Relaxed structures from a DFT study of interstitial O near the interface of amorphous Al2O3 on amorphous InGaZnO4

They can include metastable forms and reference structures, such as a clean host or a free molecule. Learned potentials proposed many of the starting structures, and made any amorphous part.

A periodic cell (Al52Ga20In20O159Zn20), relaxed in r2SCAN:
271
Lattice="11 0 0 0 11 0 0 0 25.6374" pbc="T T T"
O 7.583 9.482 0.224
O 0.289 9.917 0.249
Ga 8.303 3.757 0.326
In 2.573 3.941 0.5
Zn 6.954 0.255 0.681
Zn 3.564 0.53 0.679
O 5.712 7.186 0.678
Ga 5.694 5.295 1.093
O 8.964 5.331 1.119
In 3.574 7.5 1.088
O 1.389 7.715 1.144
In 9.417 9.085 1.065
O 5.856 3.219 1.187
In 10.947 6.14 1.186
O 3.839 5.377 1.32
O 3.087 2.195 1.636
O 9.082 2.659 1.616
O 3.352 9.793 1.579
Zn 10.985 2.887 1.652
O 0.409 0.966 1.753
Zn 1.474 9.636 1.857
O 0.927 4.464 2.195
O 5.824 0.276 2.342
O 8.8 10.594 2.469
Ga 5.803 2.105 2.587
O 9.648 7.54 2.551
O 6.378 5.534 2.886
Zn 8.439 5.811 2.985
Ga 10.373 0.29 3.104
O 4.271 7.673 3.106
Ga 2.835 2.006 3.429
Zn 8.845 2.858 3.519
O 0.407 9.717 3.512
In 4.275 9.853 3.477
O 1.045 6.699 3.738
O 7.158 2.062 3.844
O 4.585 2.656 3.9
Zn 4.967 4.669 3.99
Ga 1.327 4.85 3.991
Ga 10.736 7.976 3.993
O 2.899 0.329 4.111
In 7.372 10.897 4.139
O 9.332 4.531 4.275
Zn 2.864 7.103 4.316
In 6.008 7.294 4.314
O 1.625 2.976 4.368
O 6.027 9.357 4.439
O 10.093 1.449 4.505
O 3.186 5.161 4.591
O 7.909 6.861 5.007
Zn 1.616 10.204 5.052
O 2.959 8.831 5.152
Ga 5.677 2.382 5.526
O 8.763 10.034 5.475
O 6.136 4.193 5.551
Zn 0.104 2.902 5.665
O 10.634 8.089 5.797
O 6.521 0.833 5.945
O 0.821 4.854 5.912
In 8.243 4.95 5.978
O 5.02 6.801 6.14
In 2.764 3.992 6.397
In 9.734 0.514 6.514
O 4.109 2.282 6.619
In 8.64 8.213 6.603
Zn 0.244 6.476 6.743
O 0.782 10.712 6.727
O 9.682 2.604 7.041
In 3.848 8.278 6.972
Zn 2.717 0.868 7.21
O 1.465 2.465 7.192
Zn 5.605 5.357 7.377
O 9.362 6.256 7.397
O 4.067 10.351 7.447
O 1.709 7.617 7.6
O 6.968 8.766 7.748
In 6.258 10.784 7.692
O 7.383 4.391 7.809
Ga 0.75 9.223 7.849
O 3.957 4.476 8.055
O 8.372 0.377 8.152
In 8.031 2.518 8.531
Ga 4.374 2.677 8.584
O 10.045 8.986 8.576
O 6.025 1.827 8.671
In 0.19 3.022 8.784
Zn 8.489 5.483 9.037
O 4.153 8.219 9.074
O 3.298 1.148 9.209
O 5.9 6.062 9.281
O 1.842 9.706 9.321
Ga 3.803 10.079 9.441
O 10.873 1.097 9.532
Zn 2.186 7.525 9.562
In 6.287 8.104 9.62
O 9.398 3.789 9.659
O 5.705 10.299 9.817
O 1.659 3.834 10
In 9.284 10.915 10.009
Zn 1.572 0.484 10.064
Ga 9.945 7.873 10.108
O 8.263 7.056 10.22
Ga 4.636 5.257 10.329
O 0.419 6.848 10.335
O 4.518 3.394 10.4
Zn 6.063 1.176 10.571
O 8.005 1.504 10.591
O 3.14 6.373 10.802
Ga 2.86 2.924 11.168
O 9.722 9.344 11.274
O 3.397 9.416 11.493
In 1.175 5.259 11.563
O 2.12 1.329 11.688
In 9.145 2.846 11.724
O 5.385 5.915 12.018
Zn 7.501 6.281 11.969
Ga 4.219 7.491 11.957
O 5.864 8.474 12.054
O 5.211 1.163 12.271
O 10.942 3.62 12.286
O 8.096 4.539 12.389
O 2.815 4.157 12.519
Zn 5.035 10.272 12.542
O 10.031 1.044 12.714
Ga 0.833 1.324 12.973
Ga 2.253 9.297 12.997
Ga 9.804 8.941 13.084
O 8.332 7.717 13.215
O 0.576 8.284 13.257
Zn 4.357 4.777 13.383
O 3.236 7.647 13.491
O 0.636 5.609 13.599
Ga 5.954 1.991 13.696
O 7.804 2.193 13.784
Ga 6.748 8.441 13.799
O 1.284 10.704 13.83
O 5.875 3.801 14.005
Al 0.076 4.01 14.077
Al 7.743 4.063 14.052
O 3.701 10.142 14.15
O 6.518 10.226 14.094
O 0.968 2.487 14.34
Al 0.715 7.035 14.531
O 9.525 9.909 14.605
In 9.304 1.032 14.776
O 9.436 3.881 14.841
O 7.447 5.599 15.015
O 4.132 5.721 15.244
O 5.731 7.636 15.226
Al 3.692 7.525 15.287
O 3.234 9.371 15.345
O 5.386 1.451 15.411
O 10.27 7.257 15.519
Al 1.833 10.538 15.513
O 2.014 6.838 15.671
Al 6.265 10.932 15.689
O 3.091 3.417 15.818
Al 5.819 5.72 15.817
Al 8.721 6.472 15.942
O 0.695 4.296 16.029
Al 2.457 5.081 16.038
Al 1.416 2.544 16.081
Al 9.867 8.963 16.079
O 7.896 0.314 16.273
O 2.228 0.997 16.306
O 8.228 8.193 16.343
Al 4.617 2.767 16.404
O 0.518 9.667 16.361
O 10.523 1.901 16.457
Al 9.793 3.588 16.659
O 5.737 4.131 16.756
O 5.592 9.754 16.802
Al 6.562 8.216 16.946
O 8.064 2.855 17.239
O 8.934 5.188 17.169
O 3.951 7.699 17.266
O 6.604 6.395 17.388
Al 7.272 4.386 17.61
Al 7.914 1.199 17.798
O 2.522 5.254 17.814
Al 4.224 9.343 17.837
O 2.775 10.216 17.828
O 4.298 1.958 17.929
O 1.548 2.609 18.048
Al 1.039 9.624 18.082
Al 2.648 1.071 18.158
Al 2.748 6.907 18.33
O 10.327 3.548 18.48
O 10.196 9.127 18.52
O 6.494 0.567 18.648
Al 1.173 4.34 18.629
O 1.383 7.974 18.551
Al 10.893 1.827 18.656
O 6.788 8.519 18.719
O 0.859 0.24 18.834
O 9.329 0.866 18.788
O 0.132 5.777 18.883
Al 9.472 5.076 19.213
Al 7.221 6.802 19.157
O 7.485 4.772 19.328
O 8.96 6.859 19.342
Al 10.708 7.47 19.267
Al 5.127 1.546 19.477
O 4.588 9.362 19.637
Al 9.498 10.329 19.647
Al 6.402 9.992 19.791
O 3.342 0.946 19.918
O 3.477 6.76 19.936
O 1.896 4.269 20.334
O 5.966 6.412 20.363
O 0.459 1.95 20.453
O 6.006 2.829 20.458
O 8.012 10.198 20.512
Al 0.988 0.228 20.722
Al 4.862 7.79 20.748
Al 6.169 4.647 20.796
O 5.581 0.378 20.879
O 9.789 4.725 20.941
O 2.087 9.784 20.852
Al 3.775 10.509 20.941
O 0.126 7.506 20.996
Al 2.966 5.501 21.057
O 10.463 10.382 21.081
Al 1.317 3.031 21.479
O 6.219 8.799 21.472
O 4.389 4.595 21.639
Al 6.61 1.679 21.826
Al 0.066 5.811 21.812
Al 1.679 8.198 21.776
O 3.626 8.243 22.016
Al 7.609 9.636 22.14
O 1.835 6.298 22.154
O 8.28 2.356 22.256
O 7.205 4.871 22.309
Al 8.891 4.212 22.394
O 1.011 0.491 22.537
O 2.704 2.48 22.508
O 0.449 3.998 22.645
O 3.881 10.948 22.761
Al 4.155 3.393 22.925
Al 10.623 10.257 22.874
O 6.995 0.116 23.013
O 9.073 9.092 22.996
O 5.625 2.424 23.131
O 9.793 5.962 23.085
Al 2.483 0.872 23.311
O 0.78 8.874 23.282
O 5.035 6.437 23.626
Al 4.151 7.905 23.646
Al 6.592 5.762 23.724
Al 5.359 10.827 23.747
Al 9.283 7.477 23.772
Al 8.718 1.737 23.879
O 10.011 0.542 24.193
O 9.325 3.558 24.214
O 7.588 7.17 24.208
Al 0.111 3.943 24.34
O 5.362 9.124 24.263
O 4.068 3.485 24.694
O 2.83 8.036 24.773
O 2.157 0.541 24.97
Al 5.722 2.652 25.028
Al 1.05 8.397 25.022
O 6.701 4.607 25.11
O 5.207 0.817 25.229
O 7.513 1.96 25.185
O 0.996 5.158 25.23
O 10.272 7.669 25.237
Al 6.561 8.222 25.217
O 0.594 2.583 25.355
Al 0.454 0.747 25.515

A periodic cell (Al52Ga20In20O159Zn20, charge -1, net moment 1 μB), relaxed in r2SCAN:
271
Lattice="11 0 0 0 11 0 0 0 25.6374" pbc="T T T"
O 7.608 9.487 0.25
O 0.317 9.919 0.254
Ga 8.315 3.755 0.362
In 2.591 3.945 0.517
Zn 6.954 0.255 0.708
Zn 3.611 0.557 0.746
O 5.749 7.157 0.692
Ga 5.707 5.268 1.137
O 8.973 5.33 1.145
In 3.601 7.503 1.097
O 1.41 7.723 1.147
In 9.452 9.1 1.083
O 5.902 3.213 1.232
In 10.965 6.145 1.198
O 3.854 5.383 1.31
O 9.15 2.646 1.591
O 3.412 9.784 1.576
O 3.095 2.219 1.665
Zn 0.047 2.869 1.666
O 0.448 0.956 1.766
Zn 1.538 9.666 1.849
O 0.957 4.463 2.173
O 5.825 0.309 2.329
O 9.682 7.534 2.538
O 8.878 10.577 2.505
Ga 5.895 2.12 2.676
O 6.401 5.483 2.921
Zn 8.481 5.807 3.025
Ga 10.439 0.295 3.149
O 4.309 7.661 3.087
Ga 2.907 2.027 3.474
Zn 8.946 2.837 3.503
O 0.462 9.71 3.489
In 4.359 9.862 3.48
O 1.097 6.686 3.677
O 7.31 2.013 3.827
Ga 10.807 7.965 3.944
O 4.647 2.639 3.951
Ga 1.363 4.842 3.963
O 2.925 0.312 4.061
Zn 5.018 4.607 4.084
In 7.452 10.889 4.14
O 6.18 9.274 4.239
O 9.407 4.505 4.277
Zn 2.913 7.085 4.283
In 6.058 7.244 4.271
O 1.63 2.976 4.356
O 10.153 1.424 4.56
O 3.212 5.155 4.578
O 7.966 6.819 4.984
Zn 1.663 10.188 5.023
O 3.003 8.818 5.104
Zn 0.046 2.938 5.631
O 6.173 4.111 5.621
O 8.755 10.129 5.633
O 6.231 0.632 5.72
O 10.698 8.13 5.729
Ga 5.606 2.33 5.783
O 0.807 4.895 5.858
In 8.305 4.915 5.982
O 5.053 6.791 6.098
In 2.693 4.049 6.401
O 3.883 2.3 6.535
In 8.713 8.221 6.588
In 9.779 0.541 6.718
Zn 0.304 6.533 6.707
O 0.854 10.745 6.715
In 3.902 8.285 6.922
O 9.577 2.66 7.03
Zn 2.599 0.911 7.096
O 1.336 2.535 7.19
O 9.448 6.265 7.331
O 4.031 10.399 7.269
Zn 5.62 5.353 7.359
O 1.789 7.63 7.575
In 6.37 10.848 7.613
O 6.958 8.791 7.654
O 7.43 4.54 7.836
Ga 0.827 9.231 7.811
O 6.007 2.057 7.974
O 3.937 4.493 8.007
O 8.361 0.426 8.334
O 10.115 8.888 8.385
In 7.952 2.622 8.537
Ga 4.356 2.693 8.533
In 0.15 3.083 8.791
Zn 8.562 5.61 8.994
O 4.161 8.356 9.041
O 3.234 1.2 9.132
Ga 3.829 10.257 9.145
O 5.852 6.112 9.228
O 1.905 9.758 9.302
O 10.775 1.123 9.472
In 6.291 8.142 9.499
Zn 2.227 7.58 9.564
O 9.451 3.942 9.654
O 5.632 10.551 9.652
Zn 1.475 0.516 9.976
O 1.63 3.862 10.035
Ga 10.02 7.922 9.985
O 8.311 7.157 10.14
O 4.519 3.415 10.329
Ga 4.654 5.291 10.315
O 0.457 6.833 10.319
In 9.184 0.136 10.42
O 7.779 1.915 10.536
O 3.167 6.421 10.787
Zn 6.251 0.763 11.052
Ga 2.883 2.996 11.139
O 10.162 9.359 11.162
In 9.08 3.117 11.634
In 1.167 5.275 11.601
O 5.873 8.407 11.58
O 2.072 1.375 11.65
Zn 7.399 6.394 11.939
Ga 4.25 7.56 11.927
O 3.255 9.351 11.867
O 7.704 10.614 11.882
O 5.397 5.897 11.989
O 10.969 3.47 12.332
O 9.968 1.002 12.421
O 4.913 1.34 12.371
Zn 3.441 0.165 12.514
O 2.808 4.168 12.544
O 8.178 4.752 12.496
Ga 6.965 9.19 12.817
Ga 9.919 8.787 12.892
Ga 0.699 1.342 12.953
O 8.284 7.889 12.967
Zn 4.261 5.038 13.432
Ga 2.28 8.913 13.384
O 3.392 7.3 13.526
O 0.585 8.158 13.464
O 7.586 2.313 13.558
O 0.465 5.54 13.605
Ga 5.719 2.214 13.737
O 1.682 10.821 13.766
In 8.467 0.508 13.935
Al 10.997 3.918 14.126
O 5.822 3.996 14.114
Al 7.73 4.154 14.095
O 6.488 10.331 14.157
O 0.83 2.359 14.433
O 9.61 9.861 14.37
Al 0.576 6.859 14.692
O 9.374 3.761 14.891
O 7.478 5.617 15.121
O 3.027 9.196 15.136
O 5.298 1.519 15.437
O 4.066 5.638 15.398
Al 3.709 7.492 15.405
O 5.595 7.535 15.485
O 10.141 7.233 15.604
Al 1.889 10.466 15.586
O 1.954 6.755 15.714
Al 6.154 10.976 15.748
Al 5.799 5.729 15.834
O 3.061 3.38 15.871
Al 9.802 9.006 15.913
O 0.671 4.272 16.015
Al 1.449 2.524 16.117
Al 2.45 5.053 16.107
O 7.843 0.373 16.161
Al 8.568 6.557 16.184
O 2.237 0.974 16.345
O 8.196 8.356 16.392
O 0.404 9.729 16.362
Al 4.599 2.816 16.502
Al 9.773 3.611 16.688
O 10.723 2.014 16.794
O 5.463 9.8 16.83
O 5.73 4.157 16.874
Al 6.489 8.262 16.886
O 8.099 2.867 17.277
O 9.001 5.179 17.265
O 6.822 6.384 17.42
O 3.871 7.667 17.383
Al 7.939 1.181 17.736
Al 7.298 4.403 17.665
O 2.703 10.166 17.779
O 2.479 5.221 17.883
Al 4.156 9.302 17.902
O 4.284 1.941 17.981
O 1.597 2.612 18.133
Al 0.943 9.61 18.095
Al 2.634 1.025 18.199
Al 2.68 6.879 18.405
O 6.516 0.569 18.63
O 10.359 3.55 18.573
O 1.331 7.964 18.574
Al 1.163 4.327 18.733
O 6.716 8.532 18.699
O 10.209 9.14 18.678
O 9.321 0.856 18.796
Al 10.897 1.814 18.757
O 0.87 0.235 18.888
O 0.134 5.772 18.996
Al 7.219 6.855 19.178
Al 9.451 5.083 19.276
O 7.515 4.737 19.395
O 8.95 6.874 19.408
Al 10.693 7.484 19.35
Al 5.143 1.528 19.502
O 4.555 9.354 19.678
Al 9.485 10.355 19.715
Al 6.391 9.992 19.787
O 3.341 0.896 19.943
O 3.437 6.749 20.002
O 5.948 6.395 20.342
O 1.912 4.247 20.408
O 0.469 1.939 20.521
O 6.007 2.812 20.487
O 7.99 10.18 20.533
Al 0.997 0.21 20.778
Al 6.188 4.637 20.811
Al 4.852 7.772 20.77
O 5.594 0.359 20.882
O 2.072 9.76 20.897
O 9.793 4.712 20.995
Al 3.768 10.473 20.986
Al 2.974 5.485 21.129
O 0.126 7.495 21.072
O 10.437 10.44 21.154
Al 1.341 3.005 21.548
O 6.222 8.761 21.482
O 4.408 4.582 21.672
Al 1.685 8.184 21.831
Al 6.622 1.661 21.852
Al 0.08 5.791 21.867
O 3.636 8.255 22.047
O 1.846 6.29 22.218
Al 7.6 9.611 22.161
O 8.289 2.345 22.287
O 7.207 4.873 22.332
Al 8.884 4.204 22.438
O 1.045 0.484 22.589
O 2.736 2.465 22.552
O 0.473 3.995 22.683
O 3.904 10.935 22.788
Al 10.625 10.261 22.929
O 6.992 0.096 23.022
Al 4.188 3.382 22.96
O 9.072 9.082 23.02
O 9.797 5.946 23.128
O 5.649 2.412 23.157
O 0.786 8.877 23.316
Al 2.517 0.862 23.363
O 5.042 6.428 23.623
Al 4.176 7.905 23.67
Al 6.596 5.756 23.756
Al 9.292 7.471 23.799
Al 5.375 10.819 23.784
Al 8.74 1.741 23.913
O 10.025 0.54 24.223
O 9.338 3.55 24.236
O 7.598 7.164 24.23
O 5.392 9.113 24.292
Al 0.121 3.942 24.373
O 4.098 3.483 24.723
O 2.85 8.037 24.782
O 2.201 0.536 25.019
Al 1.07 8.395 25.047
Al 5.75 2.651 25.067
O 6.714 4.587 25.123
O 5.221 0.821 25.243
O 7.53 1.948 25.208
O 1.008 5.165 25.239
O 10.286 7.672 25.255
Al 6.591 8.218 25.257
O 0.629 2.575 25.355
Al 0.49 0.745 25.541

A periodic cell (Al52Ga20In20O159Zn20, charge -1, net moment 1 μB), relaxed in r2SCAN:
271
Lattice="11 0 0 0 11 0 0 0 25.6374" pbc="T T T"
Ga 8.318 3.761 0.334
O 7.602 9.488 0.254
O 0.316 9.93 0.259
In 2.594 3.948 0.495
Zn 6.956 0.261 0.682
Zn 3.602 0.536 0.699
O 5.742 7.193 0.695
Ga 5.715 5.302 1.097
O 8.993 5.328 1.129
In 3.607 7.514 1.091
In 9.443 9.104 1.084
O 5.878 3.23 1.193
In 10.972 6.15 1.194
O 1.418 7.723 1.152
O 3.859 5.388 1.32
O 3.117 2.209 1.643
O 9.09 2.657 1.627
O 3.379 9.799 1.592
Zn 10.988 2.895 1.651
O 0.429 0.979 1.77
Zn 1.503 9.647 1.857
O 0.945 4.46 2.188
O 5.822 0.284 2.333
O 8.834 10.59 2.52
Ga 5.819 2.107 2.587
O 9.665 7.544 2.556
O 6.408 5.543 2.889
Zn 8.464 5.808 2.989
Ga 10.406 0.308 3.136
O 4.326 7.689 3.104
Ga 2.863 2.017 3.434
Zn 8.865 2.847 3.532
O 0.429 9.72 3.505
In 4.315 9.869 3.484
O 1.074 6.699 3.703
O 7.174 2.053 3.84
O 4.613 2.665 3.906
Zn 5 4.683 3.997
Ga 1.338 4.85 3.977
Ga 10.768 7.97 3.986
O 2.932 0.341 4.12
In 7.437 10.917 4.195
O 9.346 4.525 4.277
Zn 2.898 7.1 4.284
In 6.063 7.321 4.311
O 1.643 2.972 4.374
O 10.095 1.447 4.545
O 6.072 9.39 4.452
O 3.202 5.162 4.556
O 7.95 6.877 5.023
Zn 1.642 10.195 5.028
O 2.978 8.821 5.129
Ga 5.702 2.393 5.539
O 6.168 4.199 5.548
O 8.781 10.063 5.587
Zn 0.094 2.901 5.669
O 10.685 8.091 5.782
O 0.822 4.857 5.877
O 6.634 0.902 6.001
In 8.262 4.954 5.983
O 5.043 6.796 6.102
In 2.764 3.997 6.353
O 4.109 2.286 6.585
In 9.761 0.513 6.661
Zn 0.284 6.476 6.744
In 8.699 8.21 6.66
O 0.832 10.735 6.704
In 3.878 8.258 6.951
Zn 2.71 0.893 7.112
O 9.684 2.613 7.081
O 1.46 2.501 7.199
O 4.121 10.375 7.292
Zn 5.613 5.376 7.378
O 9.409 6.216 7.38
O 1.768 7.599 7.583
In 6.37 10.801 7.709
O 7.388 4.408 7.818
O 6.987 8.767 7.773
Ga 0.79 9.2 7.773
O 3.942 4.493 7.99
O 8.433 0.383 8.34
O 10.095 8.875 8.429
In 8.011 2.533 8.566
Ga 4.361 2.716 8.562
O 6.004 1.872 8.662
In 0.2 3.053 8.803
Zn 8.49 5.501 9.027
O 3.286 1.146 9.139
O 4.157 8.304 9.064
O 5.854 6.119 9.239
O 1.888 9.744 9.232
Ga 3.836 10.184 9.188
O 10.9 1.109 9.517
Zn 2.172 7.623 9.603
O 9.409 3.816 9.678
In 6.289 8.155 9.669
O 5.656 10.391 9.753
Zn 1.592 0.489 10.037
Ga 9.938 7.875 10.006
O 1.611 3.88 10.078
O 8.265 7.055 10.175
Ga 4.615 5.336 10.328
O 0.412 6.857 10.337
In 9.317 0.118 10.372
O 4.443 3.474 10.356
Zn 5.989 1.165 10.596
O 7.884 1.651 10.648
O 3.128 6.44 10.796
Ga 2.849 3.024 11.231
O 9.762 9.287 11.221
In 1.153 5.319 11.642
O 2.156 1.347 11.714
In 9.112 2.977 11.719
O 3.081 9.344 11.667
Ga 4.187 7.66 11.905
O 5.857 8.507 11.861
O 5.382 5.949 11.976
Zn 7.396 6.319 11.959
O 5.001 1.446 12.217
O 0.016 3.38 12.346
Zn 3.633 0.104 12.442
O 9.898 0.921 12.447
O 8.172 4.652 12.446
O 2.799 4.234 12.596
Ga 0.668 1.336 12.935
Ga 9.773 8.694 12.998
O 8.179 7.746 13.12
O 0.506 8.073 13.333
Ga 2.132 8.994 13.27
Zn 4.328 5.026 13.416
O 3.311 7.426 13.484
Ga 5.82 2.202 13.643
O 7.686 2.252 13.631
O 0.388 5.524 13.597
Ga 6.61 8.614 13.62
O 1.399 10.733 13.72
O 5.884 3.98 14.059
Al 7.792 4.139 14.092
O 4.167 10.287 14.098
Al 0.063 3.882 14.157
O 6.779 10.388 14.18
In 8.622 0.586 14.388
O 0.924 2.338 14.412
O 9.628 9.818 14.381
Al 0.528 6.872 14.684
O 9.412 3.729 14.878
O 7.492 5.645 15.047
O 5.663 7.815 15.109
O 2.753 9.154 15.201
Al 5.394 10.755 15.246
O 5.359 1.522 15.334
Al 3.649 7.512 15.309
O 4.181 5.727 15.365
Al 1.684 10.564 15.49
O 1.98 6.703 15.621
O 10.175 7.254 15.673
O 3.108 3.386 15.841
Al 5.876 5.622 15.842
O 0.717 4.258 15.991
Al 2.471 5.028 16.077
Al 8.636 6.54 16.124
Al 9.601 9.345 16.122
Al 1.413 2.48 16.161
O 2.299 0.952 16.317
O 8.143 8.283 16.322
Al 4.62 2.75 16.442
O 0.359 9.81 16.401
O 8.578 10.92 16.425
O 10.716 1.916 16.736
Al 9.812 3.465 16.683
O 5.42 9.845 16.743
O 5.8 4.065 16.815
Al 6.468 8.323 16.816
O 8.103 2.642 17.178
O 8.879 5.066 17.194
O 6.592 6.492 17.294
O 3.919 7.704 17.27
Al 8.074 0.974 17.743
Al 7.34 4.133 17.663
O 2.508 5.247 17.844
O 4.36 1.887 17.928
Al 4.187 9.323 17.904
O 2.749 10.192 17.873
O 1.669 2.631 18.136
Al 0.984 9.647 18.076
Al 2.673 1.044 18.201
Al 2.715 6.909 18.333
O 10.354 3.57 18.548
O 1.356 7.984 18.516
O 6.583 0.502 18.619
Al 10.929 1.827 18.629
O 6.696 8.562 18.637
O 10.203 9.161 18.636
Al 1.173 4.33 18.685
O 0.889 0.247 18.894
O 9.354 0.905 18.947
O 0.137 5.793 18.919
Al 7.17 6.84 19.035
Al 9.47 5.082 19.196
O 8.919 6.859 19.233
O 7.469 4.713 19.317
Al 10.691 7.49 19.253
Al 5.202 1.505 19.46
O 4.591 9.362 19.686
Al 9.527 10.355 19.736
Al 6.435 9.993 19.761
O 3.412 0.936 19.939
O 3.459 6.784 19.944
O 5.97 6.415 20.295
O 1.897 4.301 20.384
O 0.496 1.961 20.493
O 6.019 2.82 20.461
O 8.027 10.097 20.53
Al 0.989 0.246 20.767
Al 6.191 4.655 20.766
Al 4.873 7.787 20.757
O 5.656 0.363 20.875
O 9.761 4.781 20.948
O 2.092 9.801 20.905
O 0.109 7.522 20.999
Al 3.787 10.503 20.96
Al 2.971 5.53 21.078
O 10.466 10.419 21.173
Al 1.337 3.044 21.507
O 6.219 8.75 21.533
O 4.408 4.622 21.643
Al 6.637 1.683 21.823
Al 0.06 5.83 21.801
Al 1.673 8.207 21.787
O 3.631 8.234 22.031
O 1.826 6.319 22.172
Al 7.612 9.605 22.163
O 8.3 2.367 22.272
O 7.21 4.884 22.304
Al 8.902 4.222 22.397
O 2.725 2.499 22.538
O 1.035 0.499 22.599
O 0.43 4.001 22.65
O 3.915 10.963 22.771
Al 4.187 3.408 22.92
Al 10.638 10.268 22.934
O 7.026 0.114 23.027
O 9.081 9.097 23.048
O 5.65 2.429 23.133
O 9.816 5.967 23.116
Al 2.518 0.888 23.336
O 0.785 8.869 23.309
Al 6.609 5.77 23.726
O 5.051 6.446 23.657
Al 4.175 7.919 23.653
Al 9.305 7.481 23.799
Al 5.391 10.835 23.753
Al 8.733 1.743 23.891
O 10.023 0.555 24.237
O 9.333 3.564 24.236
O 7.609 7.169 24.231
Al 0.117 3.964 24.347
O 5.384 9.136 24.29
O 4.097 3.502 24.694
O 2.858 8.055 24.787
O 2.193 0.562 24.999
Al 5.745 2.665 25.029
Al 1.075 8.399 25.037
O 6.72 4.612 25.113
O 5.227 0.83 25.23
O 7.527 1.965 25.196
O 1.019 5.172 25.234
Al 6.586 8.228 25.232
O 10.291 7.677 25.268
O 0.616 2.602 25.364
Al 0.483 0.765 25.527
